Relaxed structures from a DFT study of Mn on Zn's site at the intrinsic stacking fault on (111) in ZnTe (F-43m)

They can include metastable forms and reference structures, such as a clean host or a free molecule. Learned potentials proposed many of the starting structures, and made any amorphous part.

A guest at one site (MnTe96Zn95, net moment 5 μB), relaxed in r2SCAN:
192
Lattice="12.9704 -7.4884 0 0 14.9769 0 0 0 28.2747" pbc="T T T"
Te 6.485 -3.743 2.63
Te 10.809 -3.743 2.63
Te 4.324 0 2.63
Te 8.647 0.001 2.632
Te 2.162 3.745 2.63
Te 6.486 3.745 2.63
Te 10.808 3.745 2.63
Te 0 7.488 2.63
Te 4.323 7.489 2.632
Te 8.647 7.489 2.63
Te 2.162 11.233 2.63
Te 0 0.001 2.694
Zn 8.647 -4.992 3.513
Zn 2.172 -1.253 3.533
Zn 6.485 -1.247 3.514
Zn 10.808 -1.248 3.514
Zn 0 2.509 3.533
Zn 4.324 2.497 3.513
Zn 8.647 2.497 3.514
Zn 2.162 6.24 3.514
Zn 6.486 6.241 3.514
Zn 10.798 6.235 3.534
Zn 0 9.985 3.513
Zn 4.323 9.985 3.514
Te 8.647 -4.992 6.161
Te 2.168 -1.251 6.176
Te 6.486 -1.248 6.162
Te 10.809 -1.246 6.162
Te 0 2.504 6.176
Te 4.323 2.497 6.16
Te 8.646 2.496 6.162
Te 2.161 6.242 6.162
Te 6.484 6.24 6.162
Te 10.802 6.237 6.176
Te 0 9.985 6.16
Te 4.325 9.985 6.162
Zn 10.807 -6.239 7.047
Zn 8.648 -2.496 7.043
Zn 2.163 1.249 7.047
Zn 6.484 1.248 7.043
Zn 10.808 1.25 7.043
Zn 4.322 4.993 7.043
Zn 2.162 8.738 7.044
Zn 6.486 8.736 7.044
Zn 0 12.48 7.047
Zn 4.33 -2.499 7.052
Zn 0 5 7.052
Zn 8.641 4.989 7.052
Te 10.808 -6.239 9.693
Te 4.326 -2.497 9.696
Te 8.647 -2.496 9.69
Te 2.162 1.249 9.693
Te 6.485 1.248 9.69
Te 10.808 1.249 9.69
Te 0 4.996 9.696
Te 4.323 4.993 9.69
Te 8.644 4.991 9.696
Te 2.162 8.738 9.69
Te 6.485 8.737 9.69
Te 0 12.481 9.693
Zn 6.488 -3.745 10.581
Zn 10.808 -3.743 10.579
Zn 0 0.001 10.579
Zn 4.324 0.001 10.579
Zn 8.647 0.001 10.578
Zn 2.162 3.746 10.579
Zn 6.483 3.743 10.58
Zn 10.808 3.744 10.579
Zn 0 7.492 10.58
Zn 4.323 7.489 10.578
Zn 8.646 7.489 10.579
Zn 2.162 11.233 10.579
Te 6.486 -3.744 13.236
Te 10.808 -3.744 13.235
Te 0 0.001 13.234
Te 4.323 0.001 13.235
Te 8.647 0.001 13.234
Te 2.162 3.745 13.235
Te 6.484 3.744 13.236
Te 10.809 3.744 13.235
Te 0 7.49 13.236
Te 4.323 7.489 13.234
Te 8.647 7.489 13.235
Te 2.161 11.233 13.235
Zn 10.808 -6.24 14.126
Zn 4.323 -2.496 14.125
Zn 8.647 -2.495 14.127
Zn 2.161 1.248 14.126
Zn 6.485 1.248 14.127
Zn 10.808 1.249 14.127
Zn 0 4.993 14.124
Zn 4.323 4.993 14.127
Zn 8.646 4.993 14.124
Zn 2.162 8.737 14.127
Zn 6.485 8.736 14.127
Zn 0 12.481 14.126
Te 10.809 -6.24 16.78
Te 4.323 -2.495 16.778
Te 8.647 -2.495 16.781
Te 2.162 1.249 16.78
Te 6.486 1.249 16.781
Te 10.808 1.248 16.781
Te 0 4.992 16.778
Te 4.324 4.993 16.781
Te 8.648 4.993 16.778
Te 2.162 8.737 16.781
Te 6.485 8.737 16.781
Te 0 12.481 16.78
Zn 6.484 -3.743 17.664
Zn 10.809 -3.744 17.666
Zn 0 0.001 17.667
Zn 4.323 0 17.666
Zn 8.647 0.001 17.668
Zn 2.162 3.745 17.666
Zn 6.487 3.746 17.664
Zn 10.809 3.745 17.666
Zn 0 7.487 17.664
Zn 4.324 7.489 17.668
Zn 8.647 7.489 17.666
Zn 2.162 11.234 17.666
Te 6.481 -3.741 20.308
Te 10.809 -3.744 20.311
Te 0 0 20.313
Te 4.323 0.001 20.311
Te 8.647 0 20.313
Te 2.162 3.744 20.311
Te 6.489 3.747 20.308
Te 10.809 3.745 20.311
Te 0 7.484 20.308
Te 4.323 7.489 20.313
Te 8.647 7.489 20.311
Te 2.161 11.233 20.311
Zn 8.642 -4.989 21.185
Zn 2.162 -1.248 21.195
Zn 6.484 -1.246 21.194
Zn 10.808 -1.249 21.194
Zn 0 2.497 21.195
Zn 4.328 2.499 21.186
Zn 8.649 2.497 21.194
Zn 2.162 6.239 21.194
Zn 6.486 6.242 21.194
Zn 10.809 6.241 21.195
Zn 0 9.98 21.186
Zn 4.322 9.985 21.194
Te 8.636 -4.986 23.83
Te 10.808 -1.25 23.842
Te 2.161 -1.247 23.842
Te 6.483 -1.246 23.842
Te 0 2.496 23.842
Te 4.333 2.502 23.83
Te 8.649 2.498 23.842
Te 2.162 6.238 23.842
Te 6.487 6.243 23.842
Te 10.809 6.241 23.842
Te 0 9.973 23.83
Te 4.321 9.986 23.842
Zn 10.796 -6.232 24.706
Zn 4.323 -2.495 24.726
Zn 8.644 -2.494 24.724
Zn 10.808 1.245 24.724
Zn 2.174 1.256 24.707
Zn 6.488 1.25 24.724
Zn 0 4.992 24.726
Zn 4.326 4.995 24.724
Zn 8.648 4.993 24.726
Zn 2.162 8.734 24.724
Zn 6.482 8.738 24.724
Zn 0 12.467 24.707
Te 10.758 -6.211 27.351
Te 4.321 -2.494 27.374
Te 8.637 -2.488 27.371
Te 10.807 1.236 27.371
Te 2.213 1.278 27.352
Te 6.497 1.254 27.371
Te 0 4.99 27.374
Te 4.334 5 27.371
Te 8.649 4.994 27.374
Te 2.163 8.724 27.371
Te 6.473 8.742 27.371
Te 0 12.423 27.352
Zn 6.481 -3.741 28.258
Zn 10.796 -3.727 28.257
Mn 0 0 28.258
Zn 4.344 0.003 28.257
Zn 8.647 0.001 28.259
Zn 6.489 3.747 28.258
Zn 10.8 3.726 28.256
Zn 2.174 3.762 28.256
Zn 0 7.484 28.258
Zn 4.324 7.489 28.259
Zn 8.626 7.491 28.256
Zn 2.171 11.214 28.257
